Relaxed point defects in Al3TeS2 (Cm)

Each is one defect in a periodic cell, named by the atoms that it adds and removes. Nearby atoms may have rearranged, and its site needn't be the most stable one. Unless it was free, the lattice is the bulk crystal's, which may come from another functional.

Al in place of one S atom (Al25S15Te8, charge -1), loosely relaxed in r2SCAN+rVV10:
48
Lattice="0 -11.2067 0 5.4961 -5.6034 -8.35 7.4306 -5.6034 8.1857" pbc="T T T"
S 5.509 -13.077 -6.135
S 5.554 -9.391 -5.944
Te 5.564 -5.562 -5.74
Te 9.659 -16.746 -2.822
Te 6.373 -11.229 -2.725
Te 3.174 -5.691 -2.659
S 9.678 -9.185 -2.616
S 6.298 -14.977 -2.487
S 3.21 -9.307 -2.37
S 6.45 -7.466 -2.354
S 3.188 -13.096 -2.292
Al 11.676 -20.445 -1.474
Al 8.579 -18.738 -1.432
Al 8.315 -15 -1.398
Al 5.307 -13.232 -1.354
Al 5.31 -9.24 -1.375
Al 5.488 -5.603 -1.373
Al 2.282 -11.176 -1.347
Al 8.522 -10.677 -1.33
Al 2.035 -7.628 -1.314
Al 2.045 -3.661 -1.322
Al 9.671 -12.926 -0.992
Al 11.752 -20.438 1.113
Al 12.009 -16.77 1.102
Al 8.429 -15.088 1.119
Al 12.117 -13.22 1.062
Al 8.706 -10.964 1.131
Al 8.623 -7.643 1.122
Al 5.339 -13.262 1.21
Al 2.322 -11.197 1.215
Al 5.361 -9.269 1.184
Al 2.116 -7.63 1.241
Al 5.57 -5.606 1.185
Al 2.072 -3.665 1.246
S 9.747 -13.085 1.545
S 6.529 -7.503 2.132
S 3.238 -13.1 2.193
S 6.444 -14.974 2.312
S 3.287 -9.35 2.252
S 9.769 -9.302 2.305
Te 9.786 -16.851 2.529
Te 6.513 -11.274 2.521
Te 3.298 -5.669 2.56
Te 7.427 -16.764 5.523
S 7.488 -9.392 5.724
S 7.349 -13.071 5.937
Al 6.456 -11.126 6.858
Al 6.648 -7.622 6.91

Al in place of one S atom (Al25S15Te8, charge -3), loosely relaxed in r2SCAN+rVV10:
48
Lattice="0 -11.2067 0 5.4961 -5.6034 -8.35 7.4306 -5.6034 8.1857" pbc="T T T"
S 5.505 -9.313 -6.066
S 5.514 -13.069 -5.966
Te 5.502 -5.633 -5.879
Al 9.621 -13.117 -3.412
Te 9.642 -16.842 -2.543
Te 3.224 -5.652 -2.494
S 3.223 -13.085 -2.424
Te 6.455 -11.188 -2.441
S 9.685 -9.303 -2.399
S 6.394 -14.985 -2.345
S 3.225 -9.33 -2.327
S 6.446 -7.481 -2.339
Al 11.385 -13.287 -1.635
Al 8.618 -14.489 -1.519
Al 9.039 -11.493 -1.533
Al 11.739 -20.393 -1.433
Al 5.266 -13.27 -1.34
Al 2.347 -11.238 -1.324
Al 5.276 -9.167 -1.274
Al 2.038 -7.659 -1.264
Al 8.541 -7.658 -1.334
Al 5.585 -5.611 -1.28
Al 2.037 -3.542 -1.322
Al 11.726 -13.246 0.95
Al 8.856 -11.242 1.044
Al 11.766 -20.367 1.139
Al 12.075 -16.813 1.115
Al 8.527 -14.777 1.063
Al 5.271 -13.258 1.23
Al 2.351 -11.257 1.231
Al 8.55 -7.655 1.212
Al 2.056 -3.513 1.214
Al 5.291 -9.157 1.294
Al 2.069 -7.646 1.311
Al 5.602 -5.606 1.285
S 9.722 -13.096 2.179
S 9.73 -9.372 2.221
S 6.496 -14.928 2.278
S 3.244 -13.077 2.346
S 3.22 -9.372 2.339
S 6.509 -7.478 2.338
Te 9.74 -16.803 2.39
Te 6.517 -11.228 2.417
Te 3.232 -5.572 2.519
Te 7.434 -16.831 5.731
S 7.421 -13.09 5.871
S 7.453 -9.378 5.856
Al 6.553 -11.195 6.89

Al in place of one S atom (Al25S15Te8, charge +2, atomic moments summing to 0.4 μB), loosely relaxed in r2SCAN+rVV10:
48
Lattice="0 -11.2067 0 5.4961 -5.6034 -8.35 7.4306 -5.6034 8.1857" pbc="T T T"
Al 4.634 -11.234 -7.012
S 5.54 -13.089 -5.958
S 5.492 -9.341 -5.969
Te 5.506 -5.616 -5.819
Te 9.664 -16.755 -2.56
Te 6.501 -11.284 -2.631
Te 3.193 -5.584 -2.557
S 6.432 -7.473 -2.472
S 6.515 -14.898 -2.385
S 3.17 -9.356 -2.425
S 9.641 -9.381 -2.435
S 3.184 -13.075 -2.331
Al 5.279 -9.212 -1.483
Al 11.719 -20.373 -1.427
Al 11.481 -13.27 -1.408
Al 8.46 -7.665 -1.389
Al 2.03 -7.639 -1.355
Al 5.592 -5.588 -1.416
Al 8.569 -14.662 -1.279
Al 5.27 -13.24 -1.333
Al 8.815 -11.267 -1.294
Al 2.319 -11.2 -1.306
Al 2.03 -3.571 -1.27
Al 5.332 -9.254 1.074
Al 11.777 -20.368 1.156
Al 11.687 -13.259 1.216
Al 5.288 -13.235 1.247
Al 2.033 -7.624 1.228
Al 8.594 -7.648 1.191
Al 5.599 -5.554 1.153
Al 8.544 -14.736 1.318
Al 2.339 -11.223 1.301
Al 8.844 -11.224 1.298
Al 2.032 -3.515 1.327
S 6.425 -7.493 2.19
S 6.465 -14.947 2.293
S 3.32 -9.282 2.289
S 9.736 -9.33 2.262
Te 9.711 -16.826 2.44
S 3.25 -13.058 2.359
S 9.709 -13.064 2.381
Te 6.473 -11.19 2.467
Te 3.296 -5.64 2.493
Al 4.708 -7.793 4.13
Te 7.305 -16.883 5.725
S 7.38 -13.091 5.822
S 7.358 -9.314 5.937
Al 6.555 -11.235 6.947

Al in place of one S atom (Al25S15Te8, charge -2, atomic moments summing to 0.3 μB), loosely relaxed in r2SCAN+rVV10:
48
Lattice="0 -11.2067 0 5.4961 -5.6034 -8.35 7.4306 -5.6034 8.1857" pbc="T T T"
Al 4.652 -11.203 -7.07
S 5.508 -13.066 -5.967
S 5.51 -9.314 -6.048
Te 5.505 -5.63 -5.869
Al 9.693 -13.209 -3.422
Te 9.636 -16.776 -2.519
Te 6.466 -11.223 -2.482
Te 3.205 -5.652 -2.502
S 6.323 -14.995 -2.371
S 3.2 -13.082 -2.415
S 9.677 -9.362 -2.411
S 6.45 -7.488 -2.366
S 3.242 -9.333 -2.321
Al 11.522 -13.174 -1.622
Al 8.461 -14.464 -1.527
Al 9.015 -11.545 -1.456
Al 11.731 -20.368 -1.437
Al 8.538 -7.672 -1.363
Al 5.234 -13.261 -1.337
Al 2.36 -11.227 -1.314
Al 5.308 -9.189 -1.293
Al 2.017 -7.662 -1.277
Al 5.562 -5.641 -1.289
Al 2.047 -3.554 -1.305
Al 11.746 -13.241 0.977
Al 11.769 -20.366 1.138
Al 8.525 -14.734 1.069
Al 8.852 -11.24 1.104
Al 5.269 -13.257 1.238
Al 2.351 -11.268 1.246
Al 8.553 -7.66 1.186
Al 5.31 -9.177 1.28
Al 2.053 -7.664 1.3
Al 5.603 -5.624 1.278
Al 2.067 -3.536 1.255
S 9.743 -13.098 2.197
S 9.732 -9.361 2.223
Te 9.724 -16.79 2.342
S 6.497 -14.939 2.26
S 3.229 -9.383 2.315
S 6.519 -7.486 2.318
S 3.246 -13.087 2.365
Te 6.511 -11.235 2.441
Te 3.241 -5.61 2.529
Te 7.47 -16.758 5.697
S 7.396 -13.062 5.858
S 7.46 -9.334 5.856
Al 6.56 -11.16 6.894

Te in place of one Al atom (Al23S16Te9, charge +1), loosely relaxed in r2SCAN+rVV10:
48
Lattice="0 -11.2067 0 5.4961 -5.6034 -8.35 7.4306 -5.6034 8.1857" pbc="T T T"
S 5.496 -13.06 -6.027
S 5.5 -9.347 -6.019
Te 5.517 -5.596 -5.721
Te 6.513 -11.224 -2.775
Te 9.532 -16.817 -2.657
Te 3.213 -5.613 -2.558
S 9.767 -13.036 -2.487
S 9.775 -9.373 -2.518
S 6.449 -14.312 -2.417
S 3.181 -13.02 -2.358
S 3.19 -9.386 -2.361
S 6.457 -8.104 -2.425
Te 5.835 -5.6 -1.589
Al 8.513 -14.639 -1.439
Al 8.826 -11.193 -1.445
Al 8.52 -7.787 -1.443
Al 2.26 -11.199 -1.276
Al 2.048 -7.704 -1.268
Al 2.059 -3.507 -1.268
Al 5.183 -12.93 -1.222
Al 5.197 -9.491 -1.234
Al 12.025 -16.803 1.102
Al 8.584 -14.759 1.118
Al 8.594 -7.658 1.111
Al 11.769 -20.407 1.169
Al 11.781 -13.208 1.169
Al 8.802 -11.196 1.165
Al 5.543 -5.602 1.168
Al 5.256 -13.104 1.322
Al 2.321 -11.201 1.322
Al 5.264 -9.307 1.315
Al 2.049 -7.677 1.288
Al 2.053 -3.527 1.296
S 6.464 -14.942 2.081
S 6.47 -7.468 2.071
S 9.711 -13.059 2.211
S 9.71 -9.345 2.231
Te 9.699 -16.813 2.37
S 3.215 -13.06 2.391
S 3.222 -9.343 2.382
Te 3.272 -5.607 2.407
Te 6.551 -11.207 2.613
Te 7.413 -16.819 5.617
S 7.428 -13.075 5.869
S 7.443 -9.33 5.862
Al 6.293 -14.816 6.93
Al 6.476 -11.196 6.88
Al 6.298 -7.602 6.938

Te in place of one Al atom (Al23S16Te9, charge +3), loosely relaxed in r2SCAN+rVV10:
48
Lattice="0 -11.2067 0 5.4961 -5.6034 -8.35 7.4306 -5.6034 8.1857" pbc="T T T"
S 5.498 -13.015 -6.115
S 5.517 -9.369 -6.014
Te 5.535 -5.53 -5.806
Te 9.794 -16.968 -3.038
Te 6.447 -11.284 -2.658
Te 3.249 -5.585 -2.576
S 9.687 -9.446 -2.484
S 6.415 -7.511 -2.499
S 3.196 -13.091 -2.406
S 3.213 -9.37 -2.425
S 6.424 -14.95 -2.324
S 9.663 -13.142 -2.335
Al 8.546 -7.641 -1.61
Al 2.314 -11.22 -1.355
Al 5.292 -9.24 -1.421
Al 2.093 -7.655 -1.354
Al 5.199 -13.164 -1.306
Al 8.722 -11.192 -1.341
Al 5.559 -5.718 -1.332
Al 2.073 -3.582 -1.316
Te 8.483 -14.828 -1.016
Al 12.054 -16.766 1.009
Al 8.512 -7.549 1.025
Al 11.796 -20.356 1.068
Al 11.834 -13.21 1.209
Al 2.337 -11.168 1.232
Al 8.795 -11.117 1.246
Al 5.285 -9.168 1.2
Al 2.079 -7.602 1.217
Al 5.576 -5.646 1.248
Al 5.221 -13.176 1.271
Al 2.081 -3.574 1.304
Al 8.495 -14.624 1.798
S 9.72 -9.212 2.099
S 6.528 -7.489 2.21
S 6.355 -14.919 2.33
S 3.202 -13.031 2.338
S 9.79 -12.906 2.347
S 3.243 -9.304 2.258
Te 9.741 -16.795 2.352
Te 6.448 -11.187 2.496
Te 3.261 -5.619 2.508
Te 7.366 -16.899 5.607
S 7.481 -13.134 5.764
S 7.442 -9.343 5.815
Al 6.552 -11.259 6.745
Al 6.296 -14.824 6.839
Al 6.343 -7.689 6.984

Te in place of one Al atom (Al23S16Te9, charge -1), loosely relaxed in r2SCAN+rVV10:
48
Lattice="0 -11.2067 0 5.4961 -5.6034 -8.35 7.4306 -5.6034 8.1857" pbc="T T T"
Al 4.689 -11.185 -7.088
S 5.553 -13.046 -6.001
S 5.589 -9.364 -5.944
Te 5.607 -5.593 -5.844
S 5.858 -14.937 -2.955
Te 9.655 -16.844 -2.714
Te 6.443 -11.203 -2.572
S 9.634 -9.35 -2.485
S 6.411 -7.458 -2.463
Te 3.061 -5.663 -2.475
S 3.057 -13.028 -2.38
S 3.167 -9.332 -2.417
S 9.675 -13.082 -2.285
Al 5.56 -5.466 -1.59
Al 5.21 -13.342 -1.537
Al 8.527 -7.577 -1.484
Al 11.653 -20.377 -1.403
Al 5.249 -9.141 -1.404
Al 11.759 -13.295 -1.314
Al 2.3 -11.165 -1.307
Al 8.787 -11.153 -1.315
Al 1.965 -7.703 -1.282
Al 1.974 -3.559 -1.318
Te 8.127 -14.19 -0.702
Al 5.676 -5.542 1.022
Al 5.342 -13.232 1.062
Al 8.577 -7.634 1.104
Al 11.769 -20.359 1.182
Al 11.85 -13.253 1.243
Al 8.892 -11.174 1.235
Al 5.319 -9.13 1.168
Al 2.095 -3.543 1.248
Al 2.433 -11.163 1.255
Al 2.091 -7.674 1.269
Al 8.719 -14.653 1.715
S 6.517 -7.402 2.146
S 6.497 -14.92 2.244
S 3.317 -13.06 2.242
S 3.321 -9.315 2.334
S 9.736 -9.271 2.287
Te 6.504 -11.202 2.359
Te 3.353 -5.605 2.364
Te 9.811 -16.857 2.459
S 9.895 -12.913 2.485
Te 7.32 -16.835 5.741
S 7.342 -9.338 5.85
S 7.352 -13.131 5.87
Al 6.423 -11.232 6.858

Te in place of one Al atom (Al23S16Te9, charge -3), loosely relaxed in r2SCAN+rVV10:
48
Lattice="0 -11.2067 0 5.4961 -5.6034 -8.35 7.4306 -5.6034 8.1857" pbc="T T T"
S 5.485 -9.358 -6.053
S 5.484 -13.053 -6.044
Te 5.526 -5.608 -5.825
S 6.594 -14.545 -2.968
S 6.597 -7.864 -2.972
Te 3.076 -5.596 -2.732
Te 9.622 -16.821 -2.567
S 9.701 -13.053 -2.467
S 9.711 -9.361 -2.462
Te 6.35 -11.206 -2.376
S 3.21 -13.104 -2.304
S 3.225 -9.28 -2.317
Al 8.268 -14.752 -1.525
Al 8.271 -7.677 -1.525
Al 11.726 -20.395 -1.418
Al 5.377 -13.472 -1.445
Al 11.711 -13.223 -1.421
Al 8.807 -11.206 -1.423
Al 5.389 -8.929 -1.436
Al 2.063 -7.504 -1.356
Al 2.068 -3.687 -1.355
Al 2.423 -11.185 -1.309
Te 6.129 -5.606 -0.467
Al 11.728 -20.385 1.143
Al 12.047 -16.811 1.054
Al 8.346 -14.775 1.063
Al 5.355 -13.371 1.138
Al 11.727 -13.236 1.135
Al 8.848 -11.208 1.149
Al 5.359 -9.048 1.148
Al 8.33 -7.643 1.055
Al 2.365 -11.202 1.237
Al 2.067 -7.589 1.237
Al 2.068 -3.616 1.236
Al 5.686 -5.603 1.926
Te 9.65 -16.822 2.194
S 3.276 -13.096 2.207
S 9.682 -13.107 2.175
S 3.278 -9.316 2.217
S 9.682 -9.313 2.179
Te 6.446 -11.214 2.303
S 6.539 -14.776 2.584
S 6.538 -7.636 2.593
Te 3.153 -5.604 2.672
Te 7.469 -16.815 5.727
S 7.37 -13.101 5.862
S 7.374 -9.302 5.866
Al 6.529 -11.201 6.855

Te in place of one Al atom (Al23S16Te9, charge +2, atomic moments summing to 0.6 μB), loosely relaxed in r2SCAN+rVV10:
48
Lattice="0 -11.2067 0 5.4961 -5.6034 -8.35 7.4306 -5.6034 8.1857" pbc="T T T"
S 5.49 -13.02 -6.089
S 5.52 -9.362 -6.008
Te 5.527 -5.538 -5.834
Te 9.778 -17.025 -2.982
Te 6.448 -11.271 -2.632
Te 3.251 -5.591 -2.561
S 9.689 -9.43 -2.534
S 6.421 -7.507 -2.498
S 3.211 -13.092 -2.415
S 9.675 -13.118 -2.375
S 3.214 -9.366 -2.439
S 6.444 -14.956 -2.349
Al 8.531 -7.684 -1.552
Al 2.34 -11.219 -1.354
Al 8.761 -11.171 -1.356
Al 5.282 -9.216 -1.404
Al 5.214 -13.184 -1.299
Al 2.08 -7.669 -1.348
Al 5.574 -5.712 -1.33
Al 2.063 -3.574 -1.315
Te 8.502 -14.797 -1.027
Al 12.072 -16.766 1.014
Al 8.501 -7.596 1.048
Al 11.765 -20.343 1.075
Al 11.819 -13.225 1.199
Al 2.347 -11.17 1.23
Al 8.821 -11.098 1.212
Al 5.283 -9.158 1.188
Al 2.062 -7.623 1.218
Al 5.586 -5.633 1.247
Al 5.226 -13.177 1.267
Al 2.075 -3.568 1.273
Al 8.466 -14.615 1.787
S 9.72 -9.217 2.17
S 6.514 -7.482 2.228
Te 9.725 -16.793 2.321
S 3.193 -13.04 2.326
S 9.778 -12.909 2.336
S 3.245 -9.31 2.274
S 6.34 -14.912 2.368
Te 6.49 -11.173 2.449
Te 3.256 -5.627 2.481
Te 7.378 -16.883 5.633
S 7.469 -13.141 5.759
S 7.437 -9.343 5.798
Al 6.565 -11.262 6.763
Al 6.266 -14.807 6.855
Al 6.337 -7.694 6.972

Te in place of one Al atom (Al23S16Te9, charge -2, atomic moments summing to 0.5 μB), loosely relaxed in r2SCAN+rVV10:
48
Lattice="0 -11.2067 0 5.4961 -5.6034 -8.35 7.4306 -5.6034 8.1857" pbc="T T T"
S 5.457 -13.053 -6.018
S 5.464 -9.358 -6.028
Te 5.514 -5.61 -5.835
S 6.607 -14.535 -2.984
S 6.584 -7.842 -2.964
Te 9.636 -16.82 -2.6
Te 3.254 -5.622 -2.554
S 9.732 -13.062 -2.461
S 9.73 -9.339 -2.46
Te 6.366 -11.204 -2.408
S 3.222 -13.119 -2.299
S 3.227 -9.298 -2.313
Al 8.298 -14.743 -1.566
Al 8.285 -7.668 -1.555
Al 11.764 -20.385 -1.436
Al 5.402 -13.453 -1.445
Al 11.76 -13.238 -1.437
Al 8.818 -11.199 -1.447
Al 5.398 -8.96 -1.443
Al 2.419 -11.203 -1.301
Al 2.063 -7.579 -1.287
Al 2.075 -3.648 -1.291
Te 5.843 -5.548 -0.573
Al 11.745 -20.38 1.128
Al 12.037 -16.81 1.066
Al 8.366 -14.758 1.064
Al 5.344 -13.348 1.135
Al 11.743 -13.241 1.122
Al 8.824 -11.203 1.115
Al 5.34 -9.058 1.144
Al 8.362 -7.658 1.061
Al 2.367 -11.209 1.252
Al 2.047 -7.612 1.3
Al 2.054 -3.61 1.296
Al 5.567 -5.599 1.885
S 9.676 -13.095 2.149
Te 9.637 -16.818 2.203
S 3.282 -13.096 2.236
S 3.283 -9.328 2.247
S 9.678 -9.315 2.15
Te 6.449 -11.205 2.306
S 6.523 -14.815 2.527
S 6.52 -7.586 2.526
Te 3.106 -5.612 2.731
Te 7.474 -16.819 5.701
S 7.422 -13.076 5.847
S 7.432 -9.335 5.847
Al 6.533 -11.203 6.863

S in place of one Al atom (Al23S17Te8, charge +1), loosely relaxed in r2SCAN+rVV10:
48
Lattice="0 -11.2067 0 5.4961 -5.6034 -8.35 7.4306 -5.6034 8.1857" pbc="T T T"
S 5.443 -13.041 -6.02
S 5.438 -9.358 -5.986
Te 5.505 -5.589 -5.737
Te 9.508 -16.771 -2.68
S 6.665 -13.793 -2.746
Te 6.609 -11.09 -2.732
S 6.579 -8.276 -2.723
S 9.894 -9.305 -2.566
S 9.873 -12.996 -2.498
S 3.2 -9.444 -2.371
S 3.222 -13.22 -2.303
Te 3.341 -5.699 -2.325
Al 8.484 -7.764 -1.552
Al 8.484 -14.551 -1.529
Al 8.991 -11.124 -1.483
Al 5.191 -9.283 -1.262
Al 2.402 -11.31 -1.244
Al 2.053 -7.805 -1.197
Al 1.945 -3.617 -1.242
Al 5.115 -13.834 -1.134
S 5.308 -5.095 -0.949
Al 8.535 -7.645 1.019
Al 11.763 -20.392 1.14
Al 12.013 -16.791 1.062
Al 8.492 -14.732 1.069
Al 8.837 -11.164 1.097
Al 11.777 -13.216 1.16
Al 5.255 -13.214 1.321
Al 2.344 -11.238 1.347
Al 5.233 -9.204 1.276
Al 5.442 -5.53 1.331
Al 1.995 -3.57 1.342
Al 2.013 -7.72 1.354
S 6.452 -7.416 2.079
S 9.683 -13.048 2.151
S 9.686 -9.305 2.176
Te 9.656 -16.798 2.257
S 6.488 -14.95 2.262
S 3.21 -13.109 2.401
Te 6.52 -11.193 2.434
S 3.234 -9.369 2.407
Te 3.184 -5.643 2.52
Te 7.536 -16.842 5.654
S 7.506 -13.043 5.839
S 7.411 -9.362 5.792
Al 6.461 -11.2 6.839
Al 6.387 -14.795 6.904
Al 6.37 -7.615 6.936

S in place of one Al atom (Al23S17Te8, charge -1), loosely relaxed in r2SCAN+rVV10:
48
Lattice="0 -11.2067 0 5.4961 -5.6034 -8.35 7.4306 -5.6034 8.1857" pbc="T T T"
S 5.463 -13.058 -5.951
S 5.43 -9.323 -6.003
Te 5.501 -5.565 -5.818
S 6.624 -7.779 -2.931
Te 9.714 -16.795 -2.657
S 9.738 -13.081 -2.531
Te 6.402 -11.289 -2.537
S 9.768 -9.36 -2.471
S 6.43 -15.005 -2.359
S 3.201 -13.075 -2.357
S 3.243 -9.264 -2.269
Te 3.439 -5.557 -2.243
Al 8.391 -7.659 -1.622
Al 8.456 -14.751 -1.496
Al 8.827 -11.23 -1.481
Al 5.457 -9.009 -1.48
Al 5.321 -13.348 -1.38
Al 2.405 -11.186 -1.294
Al 2.003 -7.587 -1.253
Al 2.091 -3.476 -1.142
S 4.851 -6.51 -0.481
Al 8.457 -7.602 0.991
Al 11.771 -20.344 1.117
Al 12.048 -16.822 1.111
Al 8.553 -14.744 1.074
Al 11.733 -13.204 1.131
Al 8.82 -11.214 1.091
Al 5.366 -9.16 1.091
Al 5.232 -13.208 1.172
Al 2.359 -11.177 1.28
Al 2.026 -7.541 1.309
Al 2.039 -3.485 1.428
Al 5.379 -5.641 1.522
S 6.452 -14.957 2.133
S 9.665 -9.295 2.089
S 9.69 -13.052 2.217
S 3.306 -9.269 2.194
Te 9.675 -16.819 2.293
S 6.491 -7.484 2.273
S 3.265 -12.999 2.396
Te 6.503 -11.212 2.387
Te 3.111 -5.542 2.731
Te 7.475 -16.813 5.673
S 7.435 -13.062 5.786
S 7.518 -9.344 5.909
Al 6.31 -14.769 6.896
Al 6.562 -11.221 6.89
Al 6.266 -7.629 6.901

S in place of one Al atom (Al23S17Te8, charge -3), loosely relaxed in r2SCAN+rVV10:
48
Lattice="0 -11.2067 0 5.4961 -5.6034 -8.35 7.4306 -5.6034 8.1857" pbc="T T T"
S 5.471 -13.06 -6.007
S 5.47 -9.346 -6.009
Te 5.472 -5.602 -5.888
S 6.505 -7.724 -2.855
S 6.506 -14.695 -2.846
Te 9.642 -16.821 -2.577
S 9.678 -13.068 -2.523
S 9.691 -9.345 -2.525
S 3.177 -13.088 -2.364
Te 6.381 -11.217 -2.405
S 3.186 -9.313 -2.379
Te 3.418 -5.611 -2.238
Al 8.273 -14.76 -1.503
Al 5.323 -13.448 -1.456
Al 11.683 -13.277 -1.452
Al 8.848 -11.204 -1.451
Al 5.331 -8.973 -1.462
Al 8.27 -7.67 -1.512
Al 11.695 -20.349 -1.448
Al 2.385 -11.195 -1.324
Al 2.037 -7.58 -1.332
Al 2.038 -3.628 -1.336
S 6.826 -16.812 -0.197
Al 8.315 -7.564 1.036
Al 11.68 -20.348 1.129
Al 12.052 -16.806 1.089
Al 8.332 -14.833 1.052
Al 5.29 -13.356 1.14
Al 11.68 -13.268 1.123
Al 8.867 -11.201 1.126
Al 5.291 -9.055 1.14
Al 2.347 -11.199 1.238
Al 2.006 -7.672 1.23
Al 2.005 -3.529 1.231
Al 5.748 -5.603 1.655
S 9.656 -13.095 2.19
Te 6.434 -11.207 2.229
S 9.653 -9.306 2.185
Te 9.678 -16.816 2.26
S 3.243 -13.067 2.261
S 3.248 -9.335 2.267
Te 3.221 -5.606 2.424
S 6.477 -14.808 2.516
S 6.477 -7.602 2.52
Te 7.413 -16.817 5.737
S 7.384 -13.066 5.819
S 7.389 -9.342 5.812
Al 6.532 -11.201 6.872

S in place of one Al atom (Al23S17Te8, charge -2, atomic moments summing to 0.4 μB), loosely relaxed in r2SCAN+rVV10:
48
Lattice="0 -11.2067 0 5.4961 -5.6034 -8.35 7.4306 -5.6034 8.1857" pbc="T T T"
S 5.507 -9.322 -6.084
S 5.517 -13.041 -5.942
Te 5.538 -5.582 -5.8
S 6.652 -7.647 -2.906
Te 3.072 -5.504 -2.777
Te 9.703 -16.793 -2.635
S 9.699 -13.027 -2.534
S 6.435 -14.986 -2.381
S 3.196 -13.034 -2.403
Te 6.386 -11.192 -2.44
S 9.751 -9.331 -2.376
S 3.247 -9.243 -2.225
Al 8.449 -14.722 -1.519
Al 5.43 -8.853 -1.53
Al 8.38 -7.622 -1.545
Al 5.287 -13.351 -1.423
Al 11.706 -13.176 -1.419
Al 8.817 -11.21 -1.418
Al 2.1 -3.605 -1.375
Al 2.41 -11.18 -1.293
Al 2.087 -7.4 -1.33
S 4.744 -7.011 -0.122
Al 8.583 -14.767 1.043
Al 12.1 -16.835 1.083
Al 5.239 -13.262 1.118
Al 11.731 -13.192 1.148
Al 8.479 -7.633 1.087
Al 11.821 -20.34 1.161
Al 8.836 -11.24 1.151
Al 5.333 -8.959 1.233
Al 2.08 -7.504 1.239
Al 2.096 -3.55 1.233
Al 2.37 -11.205 1.264
Al 5.468 -5.85 1.639
S 6.464 -15.051 2.036
S 9.712 -9.317 2.116
S 9.688 -13.101 2.243
S 3.259 -9.285 2.212
Te 9.732 -16.809 2.287
S 3.265 -13.066 2.316
Te 6.457 -11.216 2.316
S 6.655 -7.56 2.563
Te 3.132 -5.522 2.729
Te 7.458 -16.767 5.715
S 7.41 -13.067 5.798
S 7.38 -9.262 5.911
Al 6.322 -14.724 6.949
Al 6.575 -11.206 6.863

One interstitial Al atom (Al55S36Te18, charge +2, atomic moments summing to 0.5 μB), relaxed in r2SCAN+rVV10:
109
Lattice="-2.2644 -11.2067 8.309 -4.199 -11.2067 -8.2268 11.9595 -5.6034 -8.4322" pbc="T T T"
Te 7.815 -16.809 -14.178
Te 8.691 -11.195 -10.892
Te 5.468 -16.803 -10.842
S 8.69 -14.927 -10.768
S 5.465 -20.536 -10.723
S 2.263 -14.968 -10.747
S 5.467 -13.067 -10.735
Al 1.056 -13.264 -9.797
Al 7.511 -20.353 -9.658
Al 7.848 -16.796 -9.667
Al 4.296 -14.745 -9.654
Al 7.521 -13.241 -9.674
Al 4.628 -11.193 -9.671
Al 7.533 -9.142 -9.669
Al 10.75 -7.646 -9.711
Al 4.622 -22.41 -9.644
Al 4.3 -18.862 -9.623
Al 1.393 -16.801 -9.616
Al 1.103 -13.233 -7.264
Al 4.659 -22.399 -7.063
Al 7.547 -20.35 -7.079
Al 7.88 -16.797 -7.085
Al 4.363 -14.74 -7.067
Al 7.585 -13.245 -7.09
Al 4.729 -11.208 -7.09
Al 7.57 -9.143 -7.088
Al 4.33 -7.659 -7.056
Al 10.793 -7.651 -7.135
Al 7.892 -5.603 -7.096
Al 4.334 -25.952 -7.048
Al 1.089 -20.351 -6.994
Al 4.324 -18.854 -7.047
Al 1.391 -16.826 -7.027
Al -2.143 -14.79 -6.985
Al -1.814 -11.161 -6.998
Al 1.045 -9.083 -7.039
S 2.296 -26.143 -5.955
S 5.517 -24.269 -5.987
S 5.515 -20.529 -5.985
S 2.235 -14.852 -5.998
S 8.759 -14.931 -6.026
S -0.847 -13.08 -5.976
S 5.536 -13.068 -5.993
Te 2.284 -11.219 -5.957
S 5.521 -9.343 -5.996
S 2.289 -7.474 -5.958
S 8.766 -7.466 -6.029
S -0.937 -20.524 -5.875
S 2.285 -18.656 -5.946
Te 5.516 -16.794 -5.853
S -4.154 -14.93 -5.871
Te 8.772 -11.189 -5.893
S -0.944 -9.317 -5.907
Te 2.308 -22.409 -5.837
Te -0.938 -16.811 -5.771
Te 5.548 -5.633 -5.836
Al 1.147 -13.21 -4.136
Te -0.019 -22.377 -2.552
Te 6.417 -11.187 -2.584
S 6.43 -18.669 -2.456
Te -3.276 -16.788 -2.469
Te 3.192 -16.796 -2.529
S 6.438 -14.934 -2.458
S 9.667 -13.07 -2.501
Te 3.194 -5.601 -2.531
S 3.158 -1.863 -2.48
S 3.211 -20.523 -2.42
S -0.027 -18.669 -2.378
S 3.137 -13.088 -2.358
Te -0.038 -11.203 -2.399
S 3.191 -9.338 -2.401
S -0.032 -7.462 -2.373
S 6.435 -7.476 -2.44
S -0.033 -3.717 -2.37
S -3.266 -20.53 -2.349
S 0.013 -14.878 -2.335
S -3.252 -13.073 -2.31
Al 5.594 -16.804 -1.367
Al 8.501 -14.741 -1.401
Al 5.312 -13.258 -1.36
Al -4.11 -22.404 -1.278
Al -1.213 -20.352 -1.311
Al 2.033 -18.862 -1.323
Al -0.904 -16.836 -1.293
Al -1.261 -9.05 -1.258
Al 5.257 -9.141 -1.346
Al 2.02 -7.652 -1.307
Al -0.883 -5.583 -1.289
Al 2.026 -3.538 -1.342
Al -4.438 -18.855 -1.246
Al 2.061 -14.818 -1.185
Al -1.251 -13.256 -1.194
Al 2.376 -11.159 -1.25
Al 5.294 -13.258 1.229
Al -4.422 -18.841 1.338
Al -0.841 -16.798 1.299
Al 2.403 -11.198 1.321
Al -1.169 -9.145 1.324
Al 2.051 -7.667 1.273
Al -0.845 -5.595 1.294
Al 2.068 -14.769 1.37
Al -1.191 -13.265 1.375
S 0.013 -14.949 2.405
S -3.231 -13.064 2.43
S 3.276 -13.072 2.36
S 0.025 -7.464 2.366
Te -3.19 -16.804 2.517
Te 0.033 -11.203 2.504
Te -2.308 -11.195 5.816
